Relaxed surfaces of ZrSbMg (P4/nmm)

Miller indices refer to the conventional cell with roughly a = 4.3 Å, c = 7.4 Å. A slab's termination, or an adsorbate's site, needn't be the most stable one. Unless it was free, the lattice is the bulk crystal's, which may come from another functional.

A (001) slab (4 Mg, 4 Sb and 4 Zr atoms), relaxed in r2SCAN:
12
Lattice="4.3431 0 0 0 4.3431 0 0 0 27.2033" pbc="T T F"
Mg 0 2.172 7.608
Sb 2.172 0 7.659
Zr 0 0 9.898
Zr 2.172 2.172 9.898
Sb 0 2.172 12.034
Mg 2.172 0 12.289
Mg 0 2.172 14.914
Sb 2.172 0 15.17
Zr 0 0 17.305
Zr 2.172 2.172 17.305
Sb 0 2.172 19.544
Mg 2.172 0 19.595
